Relaxed surfaces of CsTe2Hf4Ti2Si10 (P-4m2)

Miller indices refer to the conventional cell with roughly a = 3.6 Å, c = 26.7 Å. A slab's termination, or an adsorbate's site, needn't be the most stable one. Unless it was free, the lattice is the bulk crystal's, which may come from another functional.

A (001) slab (2 Cs, 8 Hf, 20 Si, 4 Te and 4 Ti atoms), relaxed in r2SCAN+rVV10 with the first 32 atoms held:
38
Lattice="5.1306 0 0 0 5.1306 0 0 0 42.9903" pbc="T T F"
Hf 0 0 12.484
Hf 2.565 2.565 12.484
Si 1.283 1.283 14.522
Si 3.848 1.283 14.515
Si 1.283 3.848 14.515
Si 3.848 3.848 14.522
Hf 2.565 0 16.639
Hf 0 2.565 16.639
Si 0 0 17.41
Si 2.565 2.565 17.41
Si 1.283 1.283 18.972
Si 3.848 3.848 18.972
Ti 3.848 1.283 19.531
Ti 1.283 3.848 19.531
Si 0 0 21.495
Si 2.565 0 21.495
Si 0 2.565 21.495
Si 2.565 2.565 21.495
Ti 1.283 1.283 23.46
Ti 3.848 3.848 23.46
Si 3.848 1.283 24.018
Si 1.283 3.848 24.018
Si 0 0 25.581
Si 2.565 2.565 25.581
Hf 2.565 0 26.352
Hf 0 2.565 26.352
Si 1.283 1.283 28.475
Si 3.848 1.283 28.468
Si 1.283 3.848 28.468
Si 3.848 3.848 28.475
Hf 0 0 30.506
Hf 2.565 2.565 30.506
Cs 0 0 8.261
Te 2.565 0 11.02
Te 0 2.565 11.02
Te 2.565 0 31.97
Te 0 2.565 31.97
Cs 2.565 2.565 34.729

A (112) slab (5 Cs, 20 Hf, 50 Si, 10 Te and 10 Ti atoms), relaxed in r2SCAN+rVV10:
95
Lattice="5.1306 0 0 0 27.1004 0 0 0 28.2946" pbc="T T F"
Cs 5.123 12.356 7.768
Te 2.553 8.913 8.102
Si 2.557 21.937 8.172
Hf 0.006 21.073 8.292
Si 3.855 1.245 8.44
Ti 1.291 0.743 8.576
Hf 5.113 7.728 8.728
Si 1.272 18.686 8.933
Si 3.861 18.706 8.923
Te 2.556 15.029 9.085
Si 2.616 25.742 9.245
Si 5.084 25.699 9.217
Si 1.295 5.521 9.402
Si 3.825 5.531 9.373
Si 3.888 23.199 9.631
Hf 5.119 16.454 9.733
Si 2.541 2.691 9.786
Ti 1.317 23.54 10.038
Hf 5.103 3.255 10.219
Hf 2.546 20.536 10.593
Si 5.082 21.308 10.817
Ti 3.866 0.303 10.962
Si 1.334 0.836 11.032
Hf 2.562 7.372 10.971
Cs 2.564 11.704 11.064
Te 0.001 8.926 11.23
Si 1.274 18.152 11.373
Si 3.849 18.159 11.368
Si 0.019 25.22 11.672
Si 2.553 25.22 11.674
Si 1.27 5.159 11.879
Si 3.865 5.158 11.872
Te 5.127 14.397 11.857
Hf 2.566 15.863 12.15
Si 1.296 22.468 12.356
Ti 3.841 23.025 12.456
Si 0.007 2.077 12.563
Hf 2.572 2.839 12.662
Hf 0.012 19.936 13.114
Si 2.569 20.665 13.26
Ti 1.278 26.869 13.381
Si 3.85 0.291 13.492
Hf 0.002 6.916 13.561
Te 2.566 8.35 13.813
Si 1.296 17.58 13.891
Si 3.839 17.586 13.893
Cs 0.002 11.122 14.147
Si 2.584 24.672 14.147
Si 5.126 24.672 14.147
Si 1.296 4.664 14.403
Si 3.839 4.658 14.402
Te 2.566 13.894 14.481
Hf 0.002 15.327 14.734
Si 3.85 21.953 14.802
Ti 1.278 22.475 14.913
Si 2.569 1.578 15.035
Hf 0.012 2.308 15.181
Hf 2.572 19.404 15.633
Si 0.007 20.167 15.731
Ti 3.841 26.319 15.839
Si 1.296 26.876 15.939
Hf 2.566 6.38 16.145
Te 5.127 7.846 16.437
Si 1.27 17.085 16.416
Si 3.865 17.086 16.422
Si 0.019 24.124 16.622
Si 2.553 24.124 16.62
Si 1.274 4.091 16.921
Si 3.849 4.085 16.927
Te 0.001 13.317 17.065
Cs 2.564 10.539 17.231
Hf 2.562 14.872 17.324
Si 1.334 21.407 17.263
Ti 3.866 21.941 17.332
Si 5.082 0.936 17.477
Hf 2.546 1.708 17.701
Hf 5.103 18.989 18.075
Ti 1.317 25.804 18.257
Si 2.541 19.553 18.509
Hf 5.119 5.789 18.561
Si 3.888 26.145 18.663
Si 1.295 16.723 18.893
Si 3.825 16.713 18.922
Si 2.616 23.602 19.05
Si 5.084 23.645 19.078
Te 2.556 7.215 19.21
Si 3.861 3.538 19.372
Si 1.272 3.558 19.361
Hf 5.113 14.516 19.567
Ti 1.291 21.501 19.719
Si 3.855 20.999 19.855
Hf 0.006 1.17 20.003
Si 2.557 0.307 20.122
Te 2.553 13.331 20.193
Cs 5.123 9.888 20.526

A (103) slab (4 Cs, 16 Hf, 40 Si, 8 Te and 8 Ti atoms), relaxed in r2SCAN+rVV10 with the first 26 atoms held:
76
Lattice="3.6279 0 0 0 28.75 0 0 0 29.6792" pbc="T T F"
Hf 1.814 18.075 12.935
Hf 0 13.543 13.041
Hf 0 4.22 13.148
Si 0 23.256 13.094
Hf 1.814 28.438 13.254
Si 1.814 15.429 13.813
Ti 1.814 25.075 13.838
Ti 0 20.751 14.03
Si 0 1.647 14.055
Te 1.814 11.487 14.16
Si 0 27.038 14.641
Cs 0 8.195 14.773
Si 1.814 22.57 14.773
Si 0 18.102 14.906
Te 1.814 4.903 15.387
Si 0 14.736 15.489
Si 1.814 19.548 15.497
Si 1.814 0.967 15.737
Si 0 24.905 15.728
Hf 1.814 16.701 16.293
Hf 0 12.169 16.399
Hf 0 2.847 16.506
Si 0 21.883 16.452
Hf 1.814 27.065 16.612
Si 1.814 14.055 17.17
Ti 1.814 23.701 17.196
Te 1.814 7.149 8.138
Si 0 21.154 8.163
Si 0 17.425 8.84
Si 1.814 22.526 8.76
Si 1.814 3.478 9.041
Si 0 27.819 9.045
Hf 1.814 19.544 9.532
Hf 0 5.507 9.645
Si 0 24.487 9.8
Hf 0 15.004 9.854
Hf 1.814 0.955 9.956
Cs 0 9.55 10.387
Si 1.814 16.897 10.422
Ti 1.814 26.433 10.531
Si 0 2.969 10.657
Te 1.814 12.904 10.66
Ti 0 22.061 10.785
Si 0 28.289 11.31
Si 1.814 23.912 11.401
Si 0 19.414 11.489
Te 1.814 6.245 11.883
Si 1.814 20.844 12.138
Si 0 16.134 12.202
Si 1.814 2.317 12.381
Si 0 26.178 12.371
Ti 0 19.363 17.331
Si 0 0.268 17.353
Te 1.814 10.147 17.622
Si 0 25.721 18.027
Si 1.814 21.189 18.076
Cs 0 6.876 18.319
Si 0 16.739 18.261
Si 1.814 18.214 18.822
Si 0 13.334 18.923
Te 1.814 3.582 19.009
Si 0 23.611 19.066
Si 1.814 28.267 19.144
Hf 1.814 15.323 19.57
Hf 0 1.412 19.697
Si 0 20.54 19.783
Hf 0 10.766 19.855
Hf 1.814 25.633 20.022
Ti 1.814 22.38 20.406
Si 1.814 12.779 20.525
Ti 0 18.113 20.554
Si 0 27.763 20.733
Te 1.814 8.848 21.149
Si 1.814 19.892 21.291
Si 0 24.022 21.368
Cs 0 5.832 22.049

A (113) slab (5 Cs, 20 Hf, 50 Si, 10 Te and 10 Ti atoms), relaxed in r2SCAN+rVV10 with the first 33 atoms held:
95
Lattice="5.1306 0 0 2.5653 27.7008 0 0 0 28.6624" pbc="T T F"
Ti 1.283 0.106 12.432
Si 3.848 18.501 12.412
Si 6.413 18.508 12.413
Si 3.848 0.642 12.587
Te 5.131 14.773 12.669
Hf 2.565 16.194 13.079
Si 2.565 25.563 13.119
Si 5.131 25.563 13.119
Hf 5.131 7.231 13.158
Te 2.565 8.652 13.569
Si 6.413 22.783 13.65
Si 1.283 4.924 13.826
Si 3.848 4.917 13.824
Ti 3.848 23.319 13.805
Hf 5.131 20.185 14.234
Si 2.565 1.786 14.254
Cs 5.131 11.356 14.351
Si 2.565 20.925 14.448
Hf 5.131 2.527 14.468
Si 3.848 17.795 14.878
Si 6.413 17.788 14.876
Ti 6.413 27.094 14.897
Te 2.565 14.06 15.133
Si 3.848 27.63 15.052
Hf 5.131 15.481 15.544
Hf 2.565 6.518 15.622
Si 2.565 24.85 15.583
Si 5.131 24.85 15.583
Te 5.131 7.939 16.033
Si 3.848 22.07 16.114
Si 1.283 4.204 16.288
Si 3.848 4.211 16.29
Ti 6.413 22.606 16.269
Te 2.566 9.712 7.974
Cs 5.126 13.11 8.12
Si 2.577 26.907 8.427
Hf 5.13 8.45 8.472
Si 5.114 26.871 8.452
Si 6.366 24.208 8.633
Si 1.298 6.184 8.928
Si 3.849 6.186 8.903
Ti 3.844 24.738 9.03
Si 2.574 3.126 9.152
Si 2.616 22.379 9.262
Hf 5.171 21.711 9.456
Hf 5.136 3.85 9.61
Si 1.243 1.272 9.807
Te 2.561 15.6 9.883
Ti 3.81 0.771 10.02
Si 6.411 19.238 9.983
Si 3.875 19.257 9.971
Hf 2.567 7.893 10.649
Hf 5.127 16.948 10.648
Si 2.55 26.232 10.738
Si 5.129 26.228 10.755
Te 5.134 9.443 11.065
Si 3.826 23.402 11.191
Si 1.276 5.588 11.354
Si 3.865 5.592 11.35
Cs 2.566 12.187 11.414
Ti 6.43 23.997 11.367
Si 5.175 2.387 11.747
Hf 2.571 20.945 11.771
Hf 2.584 3.196 11.965
Si 5.135 21.609 12.022
Si 5.127 1.12 16.662
Hf 2.566 19.512 16.73
Hf 2.562 1.789 16.94
Si 5.168 20.301 16.902
Cs 2.565 10.527 17.279
Si 6.41 17.123 17.349
Ti 3.875 26.445 17.292
Si 3.86 17.122 17.355
Si 6.397 27.004 17.458
Te 5.131 13.264 17.637
Hf 5.119 5.779 18.049
Hf 2.564 14.82 18.056
Si 2.587 24.142 18.1
Si 5.124 24.142 18.14
Ti 3.825 21.874 18.577
Si 1.264 3.491 18.71
Si 3.857 3.486 18.739
Te 2.557 7.124 18.817
Si 6.376 21.42 18.77
Hf 5.14 18.872 19.081
Hf 5.157 1.041 19.215
Si 2.588 0.369 19.386
Si 2.598 19.665 19.56
Ti 6.422 25.801 19.608
Si 3.843 16.539 19.777
Si 6.417 16.536 19.777
Si 3.843 26.201 19.979
Hf 5.125 14.268 20.225
Cs 5.126 9.628 20.569
Te 2.562 13.007 20.73

A (113) slab (5 Cs, 20 Hf, 50 Si, 10 Te and 10 Ti atoms), relaxed in r2SCAN+rVV10 with the first 33 atoms held:
95
Lattice="5.1306 0 0 2.5653 27.7008 0 0 0 28.7016" pbc="T T F"
Ti 1.283 0.106 12.432
Si 3.848 18.501 12.412
Si 6.413 18.508 12.413
Si 3.848 0.642 12.587
Te 5.131 14.773 12.669
Hf 2.565 16.194 13.079
Si 2.565 25.563 13.119
Si 5.131 25.563 13.119
Hf 5.131 7.231 13.158
Te 2.565 8.652 13.569
Si 6.413 22.783 13.65
Si 1.283 4.924 13.826
Si 3.848 4.917 13.824
Ti 3.848 23.319 13.805
Hf 5.131 20.185 14.234
Si 2.565 1.786 14.254
Cs 5.131 11.356 14.351
Si 2.565 20.925 14.448
Hf 5.131 2.527 14.468
Si 3.848 17.795 14.878
Si 6.413 17.788 14.876
Ti 6.413 27.094 14.897
Te 2.565 14.06 15.133
Si 3.848 27.63 15.052
Hf 5.131 15.481 15.544
Hf 2.565 6.518 15.622
Si 2.565 24.85 15.583
Si 5.131 24.85 15.583
Te 5.131 7.939 16.033
Si 3.848 22.07 16.114
Si 1.283 4.204 16.288
Si 3.848 4.211 16.29
Ti 6.413 22.606 16.269
Te 2.563 9.709 7.97
Cs 5.126 13.102 8.12
Hf 5.128 8.446 8.477
Si 7.59 26.793 8.453
Si 6.391 24.24 8.701
Si 1.29 6.176 8.923
Si 3.842 6.182 8.916
Si 2.583 3.043 9.131
Ti 3.841 24.718 9.062
Si 2.6 22.389 9.243
Hf 5.171 21.692 9.465
Hf 5.124 3.838 9.623
Si 1.238 1.276 9.86
Te 2.558 15.597 9.883
Ti 3.844 0.766 10.046
Si 3.872 19.242 9.962
Si 6.401 19.231 9.989
Hf 2.564 7.894 10.65
Hf 5.123 16.942 10.648
Si 2.576 26.225 10.742
Si 5.15 26.253 10.654
Te 5.131 9.448 11.068
Si 3.841 23.411 11.206
Si 3.861 5.589 11.343
Si 1.276 5.587 11.351
Cs 2.565 12.187 11.415
Ti 6.448 23.975 11.395
Si 5.18 2.388 11.767
Hf 2.562 20.936 11.756
Hf 2.574 3.194 11.966
Si 5.126 21.606 12.029
Si 5.125 1.105 16.67
Hf 2.565 19.517 16.732
Hf 2.565 1.773 16.942
Si 5.167 20.316 16.93
Cs 2.566 10.529 17.289
Si 3.864 17.123 17.35
Si 6.408 17.126 17.345
Ti 3.865 26.428 17.311
Si 6.389 26.994 17.493
Te 5.134 13.27 17.638
Si 2.568 24.179 17.951
Hf 5.121 5.77 18.052
Hf 2.567 14.824 18.054
Si 5.119 24.147 18.09
Ti 3.805 21.919 18.65
Si 1.272 3.483 18.711
Si 3.871 3.472 18.741
Te 2.557 7.117 18.819
Si 6.393 21.414 18.846
Hf 5.143 18.866 19.087
Hf 5.175 1.011 19.229
Si 2.609 0.341 19.401
Si 2.601 19.582 19.537
Ti 6.435 25.713 19.668
Si 3.85 16.532 19.779
Si 6.425 16.533 19.788
Si 3.821 26.203 20.036
Hf 5.136 14.266 20.231
Si 2.648 23.571 20.226
Cs 5.125 9.603 20.581
Te 2.571 13.004 20.728

A (113) slab (5 Cs, 20 Hf, 50 Si, 10 Te and 10 Ti atoms), relaxed in r2SCAN+rVV10 with the first 43 atoms held:
95
Lattice="5.1306 0 0 2.5653 27.7008 0 0 0 29.9917" pbc="T T F"
Te 5.131 9.365 12.434
Si 3.848 23.496 12.515
Si 1.283 5.63 12.689
Si 3.848 5.636 12.691
Ti 6.413 24.032 12.67
Si 5.131 2.499 13.119
Hf 2.565 20.897 13.099
Cs 2.565 12.069 13.216
Hf 2.565 3.24 13.333
Si 5.131 21.638 13.313
Si 3.848 18.501 13.741
Si 6.413 18.508 13.743
Ti 1.283 0.106 13.762
Si 3.848 0.642 13.917
Te 5.131 14.773 13.998
Hf 2.565 16.194 14.409
Si 2.565 25.563 14.448
Si 5.131 25.563 14.448
Hf 5.131 7.231 14.487
Te 2.565 8.652 14.898
Si 6.413 22.783 14.979
Ti 3.848 23.319 15.134
Si 1.283 4.924 15.155
Si 3.848 4.917 15.153
Si 2.565 1.786 15.583
Hf 5.131 20.185 15.563
Cs 5.131 11.356 15.68
Hf 5.131 2.527 15.797
Si 2.565 20.925 15.777
Si 3.848 17.795 16.207
Si 6.413 17.788 16.205
Ti 6.413 27.094 16.226
Si 3.848 27.63 16.381
Te 2.565 14.06 16.462
Hf 5.131 15.481 16.873
Si 2.565 24.85 16.912
Si 5.131 24.85 16.912
Hf 2.565 6.518 16.951
Te 5.131 7.939 17.362
Si 3.848 22.07 17.444
Si 1.283 4.204 17.617
Si 3.848 4.211 17.619
Ti 6.413 22.606 17.599
Si 5.146 3.701 8.047
Hf 2.549 4.46 8.559
Si 3.788 1.958 8.85
Ti 1.237 1.491 9.035
Te 2.562 9.771 9.344
Si 5.115 26.908 9.542
Si 2.557 26.907 9.552
Cs 5.125 13.037 9.705
Hf 5.128 8.496 9.778
Si 6.374 24.179 9.946
Si 1.27 6.249 10.192
Si 3.847 6.248 10.175
Ti 3.848 24.711 10.356
Si 2.609 22.381 10.626
Si 2.554 3.051 10.699
Hf 5.171 21.684 10.765
Hf 5.1 3.87 10.874
Te 2.558 15.531 11.3
Si 3.873 19.222 11.29
Si 6.404 19.208 11.306
Ti 3.842 0.807 11.352
Si 1.268 1.216 11.497
Hf 2.562 7.915 11.98
Hf 5.122 16.928 11.985
Si 2.561 26.258 11.991
Si 5.136 26.267 11.984
Hf 2.562 19.516 18.06
Hf 2.623 1.729 18.209
Si 5.16 20.312 18.245
Si 5.191 1.116 18.386
Cs 2.564 10.516 18.644
Ti 3.845 26.424 18.553
Si 3.856 17.122 18.683
Si 6.409 17.125 18.677
Si 6.41 26.914 18.92
Te 5.129 13.255 18.955
Hf 5.146 5.723 19.402
Hf 2.561 14.818 19.385
Si 2.547 24.229 19.36
Si 5.113 24.215 19.386
Si 1.273 3.388 19.906
Si 3.859 3.429 19.909
Ti 3.811 21.915 19.906
Si 6.365 21.427 20.103
Te 2.576 7.094 20.159
Hf 5.136 18.869 20.414
Si 2.6 19.686 20.886
Si 3.843 16.535 21.1
Si 6.41 16.535 21.103
Hf 5.123 14.26 21.542
Cs 5.135 9.597 21.918
Te 2.56 13 22.056

A (111) slab (5 Cs, 20 Hf, 50 Si, 10 Te and 10 Ti atoms), relaxed in r2SCAN+rVV10 with the first 33 atoms held:
95
Lattice="5.1306 0 0 2.5653 26.7337 0 0 0 28.7553" pbc="T T F"
Ti 3.848 1.586 12.209
Si 1.283 2.142 12.262
Te 5.131 15.799 12.29
Hf 2.565 17.272 12.432
Si 1.283 6.572 12.689
Si 3.848 6.579 12.69
Hf 5.131 21.407 12.831
Si 2.565 22.175 12.905
Si 2.565 26.241 13.297
Si 5.131 26.241 13.297
Si 5.131 3.574 13.689
Hf 2.565 4.342 13.763
Si 3.848 19.177 13.905
Si 6.413 19.17 13.904
Hf 5.131 8.477 14.162
Te 2.565 9.95 14.304
Si 3.848 23.607 14.332
Ti 6.413 24.163 14.385
Cs 5.131 12.751 14.574
Ti 1.283 1.34 14.762
Si 3.848 1.896 14.816
Te 2.565 15.553 14.844
Hf 5.131 17.026 14.986
Si 1.283 6.333 15.244
Si 3.848 6.326 15.243
Hf 2.565 21.161 15.384
Si 5.131 21.929 15.458
Si 2.565 25.995 15.85
Si 5.131 25.995 15.85
Si 2.565 3.328 16.242
Hf 5.131 4.096 16.316
Si 3.848 18.924 16.457
Si 6.413 18.931 16.458
Cs 5.137 13.423 8.127
Si 7.665 26.645 8.445
Si 5.135 26.699 8.441
Si 5.133 3.956 8.464
Te 2.573 10.053 8.592
Hf 2.565 4.717 8.806
Si 3.86 19.78 8.956
Si 6.407 19.814 8.959
Si 3.834 24.101 9.183
Hf 5.138 8.882 9.274
Si 3.803 2.24 9.436
Te 2.573 16.14 9.398
Ti 6.405 24.652 9.435
Ti 1.243 1.795 9.72
Hf 5.142 17.633 9.898
Si 5.187 22.249 9.949
Si 3.861 6.75 10.108
Si 1.284 6.753 10.097
Hf 2.615 21.765 10.308
Si 5.119 26.449 10.844
Si 2.556 26.454 10.846
Si 2.613 3.703 11.137
Hf 5.146 4.532 11.219
Si 3.855 19.452 11.376
Si 6.421 19.456 11.376
Cs 2.564 13.037 11.521
Hf 2.563 8.707 11.578
Te 5.13 10.279 11.685
Si 6.338 23.728 11.772
Ti 3.828 24.38 11.881
Hf 2.567 8.237 16.817
Si 6.413 23.424 16.812
Ti 3.858 23.903 16.89
Te 5.13 9.703 16.986
Ti 3.828 1.128 17.217
Si 1.212 1.734 17.325
Te 5.129 15.222 17.464
Hf 2.563 16.803 17.575
Cs 2.563 12.465 17.664
Si 1.282 6.046 17.779
Si 3.852 6.04 17.78
Hf 5.112 20.975 17.917
Si 2.576 21.792 17.939
Si 5.143 25.766 18.447
Si 2.548 25.771 18.47
Hf 2.613 3.731 18.81
Si 3.851 18.763 19.047
Si 6.404 18.759 19.036
Si 5.177 3.282 19.168
Hf 5.139 7.832 19.303
Ti 6.372 23.626 19.289
Ti 1.282 0.944 19.638
Si 3.794 23.222 19.552
Te 2.572 9.318 19.823
Si 3.864 1.388 19.889
Hf 5.132 16.627 19.868
Si 1.259 5.623 20.185
Si 3.85 5.683 20.188
Hf 2.555 20.818 20.31
Te 2.565 15.463 20.566
Si 5.145 21.65 20.671
Cs 5.136 12.064 21.017

A (110) slab (4 Cs, 16 Hf, 40 Si, 8 Te and 8 Ti atoms), relaxed in r2SCAN+rVV10 with the first 27 atoms held:
76
Lattice="5.1306 0 0 0 26.6103 0 0 0 26.6412" pbc="T T F"
Ti 3.848 1.965 12.038
Si 1.283 2.523 12.038
Si 1.283 6.973 12.038
Si 3.848 6.98 12.038
Si 1.283 19.63 12.038
Si 3.848 19.637 12.038
Si 3.848 24.087 12.038
Ti 1.283 24.646 12.038
Si 0 0 13.321
Si 2.565 0 13.321
Si 0 4.085 13.321
Hf 2.565 4.857 13.321
Hf 0 9.011 13.321
Te 2.565 10.49 13.321
Cs 0 13.305 13.321
Te 2.565 16.12 13.321
Hf 0 17.599 13.321
Hf 2.565 21.754 13.321
Si 0 22.525 13.321
Ti 1.283 1.965 14.603
Si 3.848 2.523 14.603
Si 1.283 6.98 14.603
Si 3.848 6.973 14.603
Si 1.283 19.637 14.603
Si 3.848 19.63 14.603
Si 1.283 24.087 14.603
Ti 3.848 24.646 14.603
Cs 5.127 13.227 6.888
Te 2.562 9.989 7.638
Te 2.56 16.527 7.613
Si 5.109 22.7 8.075
Hf 5.124 17.652 8.415
Hf 2.566 21.848 8.359
Hf 5.128 8.927 8.487
Si 1.326 24.17 9.332
Si 3.844 2.511 9.413
Si 1.266 19.698 9.445
Si 1.277 6.869 9.541
Si 3.838 6.873 9.529
Si 3.858 19.694 9.454
Ti 3.875 24.553 9.609
Ti 1.272 1.997 9.655
Cs 2.565 13.317 10.174
Si 2.525 4.123 10.525
Hf 2.561 8.998 10.721
Te 5.129 10.604 10.696
Te 5.128 16.042 10.685
Hf 2.561 17.61 10.731
Si 2.566 26.604 10.65
Si 5.109 26.599 10.669
Hf 5.084 4.788 10.774
Hf 0.005 21.8 10.766
Si 2.535 22.579 10.817
Si 0.002 -0.002 15.78
Si 2.573 -0.001 15.788
Si 2.528 3.99 15.861
Hf 5.119 4.792 15.894
Hf 2.561 8.979 15.853
Hf 2.55 17.687 15.897
Hf 5.078 21.872 15.883
Te 5.125 10.465 16.119
Te 5.119 16.162 16.123
Si 2.502 22.423 16.211
Cs 2.558 13.327 16.998
Si 1.269 19.779 17.034
Si 3.829 19.758 17.037
Ti 1.279 24.679 17.043
Ti 3.892 1.951 17.127
Si 1.309 6.943 17.132
Si 3.847 6.953 17.116
Si 3.86 24.098 17.273
Si 1.324 2.379 17.442
Si 2.565 0.008 18.198
Si 0.034 26.586 18.18
Hf 2.577 4.767 18.273
Si 0.005 3.98 18.582

A (112) slab (5 Cs, 20 Hf, 50 Si, 10 Te and 10 Ti atoms), relaxed in r2SCAN+rVV10 with the first 47 atoms held:
95
Lattice="5.1306 0 0 0 27.1004 0 0 0 31.3721" pbc="T T F"
Te 2.565 9.329 12.634
Si 1.283 18.546 13.105
Si 3.848 18.553 13.106
Si 1.283 5.64 13.229
Si 3.848 5.633 13.228
Cs 0 12.093 13.167
Si 0 25.643 13.167
Si 2.565 25.643 13.167
Te 2.565 14.857 13.7
Si 2.565 2.555 13.941
Si 3.848 22.923 13.949
Hf 0 16.31 13.98
Hf 0 3.312 14.087
Ti 1.283 23.471 14.055
Ti 3.848 0.229 14.799
Hf 2.565 20.389 14.767
Si 1.283 0.777 14.904
Hf 2.565 7.391 14.873
Si 0 21.146 14.913
Te 0 8.844 15.153
Si 1.283 18.068 15.625
Si 3.848 18.061 15.624
Si 1.283 5.147 15.747
Si 3.848 5.154 15.748
Cs 2.565 11.608 15.686
Si 0 25.158 15.686
Si 2.565 25.158 15.686
Te 0 14.371 16.219
Si 0 2.069 16.46
Hf 2.565 15.824 16.499
Si 1.283 22.438 16.468
Hf 2.565 2.826 16.606
Ti 3.848 22.986 16.574
Hf 0 19.903 17.286
Ti 1.283 26.844 17.317
Si 3.848 0.292 17.423
Hf 0 6.905 17.392
Si 2.565 20.661 17.432
Te 2.565 8.358 17.672
Si 1.283 17.575 18.143
Si 3.848 17.582 18.144
Cs 0 11.122 18.205
Si 0 24.672 18.205
Si 2.565 24.672 18.205
Si 1.283 4.669 18.267
Si 3.848 4.662 18.266
Te 2.565 13.886 18.738
Si 1.267 6.37 8.343
Si 3.836 6.354 8.337
Si 2.56 3.376 8.74
Hf 5.116 4.123 9.143
Cs 2.576 12.725 9.614
Si 1.237 1.646 9.738
Hf 2.58 8.203 9.819
Te 0.013 9.807 9.836
Ti 3.804 1.205 9.949
Si 1.281 6.032 10.735
Si 3.842 6.03 10.736
Si 2.548 26.063 10.67
Si 5.115 26.076 10.672
Te 0 15.798 10.773
Si 1.235 23.365 11.319
Si 5.129 2.898 11.458
Hf 2.544 3.722 11.576
Hf 2.567 16.776 11.688
Ti 3.841 23.948 11.683
Si 2.604 21.652 12.176
Hf 5.13 7.898 12.279
Ti 1.268 0.72 12.352
Si 3.833 1.162 12.438
Hf 0.039 20.933 12.353
Si 3.833 22.053 18.934
Hf 0.039 2.283 19.019
Ti 1.268 22.495 19.02
Hf 5.13 15.318 19.093
Si 2.604 1.563 19.196
Hf 2.567 6.439 19.684
Ti 3.841 26.368 19.689
Hf 2.544 19.493 19.796
Si 5.129 20.318 19.914
Si 1.235 26.95 20.053
Te 0 7.417 20.6
Si 1.281 17.183 20.637
Si 3.842 17.185 20.637
Si 5.115 24.24 20.7
Si 2.548 24.252 20.703
Ti 3.804 22.011 21.424
Te 0.013 13.408 21.536
Hf 2.58 15.012 21.553
Si 1.237 21.569 21.634
Cs 2.576 10.49 21.758
Hf 5.116 19.092 22.229
Si 2.56 19.839 22.632
Si 1.267 16.845 23.029
Si 3.836 16.862 23.035

A (110) slab (4 Cs, 16 Hf, 40 Si, 8 Te and 8 Ti atoms), relaxed in r2SCAN+rVV10 with the first 38 atoms held:
76
Lattice="5.1306 0 0 0 26.6103 0 0 0 25.3586" pbc="T T F"
Si 0 0 10.755
Si 2.565 0 10.755
Si 0 4.085 10.755
Hf 2.565 4.857 10.755
Hf 0 9.011 10.755
Te 2.565 10.49 10.755
Cs 0 13.305 10.755
Te 2.565 16.12 10.755
Hf 0 17.599 10.755
Hf 2.565 21.754 10.755
Si 0 22.525 10.755
Ti 1.283 1.965 12.038
Si 3.848 2.523 12.038
Si 1.283 6.98 12.038
Si 3.848 6.973 12.038
Si 1.283 19.637 12.038
Si 3.848 19.63 12.038
Si 1.283 24.087 12.038
Ti 3.848 24.646 12.038
Si 0 0 13.321
Si 2.565 0 13.321
Si 2.565 4.085 13.321
Hf 0 4.857 13.321
Hf 2.565 9.011 13.321
Te 0 10.49 13.321
Cs 2.565 13.305 13.321
Te 0 16.12 13.321
Hf 2.565 17.599 13.321
Hf 0 21.754 13.321
Si 2.565 22.525 13.321
Ti 3.848 1.965 14.603
Si 1.283 2.523 14.603
Si 1.283 6.973 14.603
Si 3.848 6.98 14.603
Si 1.283 19.63 14.603
Si 3.848 19.637 14.603
Si 3.848 24.087 14.603
Ti 1.283 24.646 14.603
Cs 2.565 13.305 7.192
Te 0.001 10.135 7.688
Te 5.13 16.475 7.688
Si 2.566 4.028 8.047
Si 2.564 22.583 8.047
Hf 5.123 4.812 8.314
Hf 0.008 21.798 8.314
Si 0 0 8.357
Si 2.565 0 8.365
Hf 2.566 8.976 8.416
Hf 2.564 17.634 8.416
Si 1.234 2.471 9.231
Si 3.896 24.139 9.231
Si 1.297 6.936 9.44
Si 3.833 6.94 9.441
Si 1.298 19.67 9.441
Si 3.833 19.674 9.44
Ti 3.806 1.985 9.499
Ti 1.325 24.625 9.499
Si 2.565 0 15.947
Hf 2.628 4.768 15.861
Hf 0.013 8.926 15.897
Hf 5.118 17.684 15.897
Hf 2.502 21.842 15.861
Si 0 0 15.95
Te 2.575 10.458 16.12
Te 2.556 16.152 16.12
Si 0.062 4.241 16.194
Si 5.068 22.369 16.194
Ti 1.287 2.01 16.985
Si 1.268 6.807 17.034
Si 3.839 6.884 17.033
Cs 0 13.305 17.034
Si 1.292 19.726 17.033
Si 3.863 19.803 17.034
Ti 3.843 24.6 16.985
Si 3.87 2.535 17.22
Si 1.261 24.076 17.22
